Relaxed structures: GaAs0.25Sb0.75/In0.375Al0.625As on InP(001)

Each layer is strained to the substrate's lattice, and an alloy is one quasirandom cell.

A superlattice of the two layers (Al15As30Ga24In9Sb18), relaxed in r2SCAN:
96
Lattice="8.3226 0 0 0 8.3226 0 0 0 35.5333" pbc="T T T"
Ga 0.005 4.215 0.662
Ga 4.153 4.187 0.751
Ga 0.079 8.274 0.754
Ga 4.069 8.304 0.802
Sb 2.046 4.182 2.271
Sb 6.274 4.175 2.266
As 2.052 8.315 2.253
Sb 6.259 8.306 2.267
Ga 1.988 1.992 3.741
Ga 2.071 6.349 3.736
Ga 6.35 2.077 3.825
Ga 6.245 6.242 3.832
As 0.024 2.062 5.269
Sb 4.151 2.067 5.257
Sb 4.136 6.262 5.348
Sb 0.021 6.258 5.352
Ga 0.001 0.127 6.794
Ga 0.017 4.033 6.775
Ga 4.163 0.044 6.881
Ga 4.144 4.125 6.855
Sb 2.06 0.064 8.401
Sb 6.265 0.065 8.401
Sb 2.061 4.098 8.406
Sb 6.259 4.107 8.401
Ga 2.064 6.245 9.868
Ga 6.261 6.262 9.892
Ga 2.078 2.077 10.065
Ga 6.243 2.068 10.078
As 4.146 2.055 11.439
Sb 4.147 6.27 11.446
As 0.014 2.066 11.45
Sb 0.016 6.261 11.461
Ga 4.16 4.041 12.859
Ga 0.001 4.055 12.877
Ga 0.081 0.113 12.957
Ga 4.073 0.128 12.98
As 2.062 0.101 14.443
Sb 2.086 4.112 14.425
Sb 6.237 4.085 14.433
Sb 6.254 0.087 14.464
Ga 2.094 6.356 15.789
Ga 6.217 6.239 15.883
Ga 2.02 2.024 16.03
Ga 6.325 2.096 16.135
Sb 0.021 6.179 17.357
Sb 4.131 6.269 17.436
As 0.035 2.143 17.525
Sb 4.144 2.054 17.6
Al 0.028 4.12 18.994
In 0 0.017 19.066
Al 4.135 4.216 19.082
Al 4.161 8.26 19.149
As 2.06 4.257 20.426
As 6.263 4.262 20.376
As 2.169 8.215 20.564
As 6.154 8.219 20.559
In 6.205 2.13 21.936
Al 6.235 6.189 21.94
In 2.119 2.113 21.956
Al 2.089 6.197 21.959
As 8.319 6.223 23.284
As 8.318 2.075 23.442
As 4.166 6.11 23.355
As 4.167 2.18 23.555
In 0 4.188 24.945
Al 4.163 4.191 24.923
In 4.165 8.264 24.917
In 8.32 8.274 24.935
As 2.197 4.171 26.404
As 6.127 4.171 26.404
As 2.087 8.311 26.519
As 6.237 8.312 26.52
Al 2.117 2.115 27.808
Al 6.207 2.115 27.805
Al 2.116 6.205 27.8
Al 6.207 6.207 27.795
As 8.32 2.199 29.119
As 8.319 6.113 29.064
As 4.165 2.086 29.241
As 4.165 6.233 29.19
In 8.321 8.289 30.531
Al 4.171 4.191 30.592
Al 8.312 4.192 30.582
Al 4.163 8.291 30.571
As 2.081 4.265 31.925
As 6.241 4.256 31.973
As 2.175 8.224 31.995
As 6.148 8.221 32.002
In 2.094 2.101 33.412
Al 2.106 6.229 33.422
In 6.224 2.071 33.46
Al 6.216 6.246 33.454
As 0.018 6.266 34.782
As 4.142 6.245 34.867
As 0.019 2.062 34.977
As 4.136 2.078 35.017
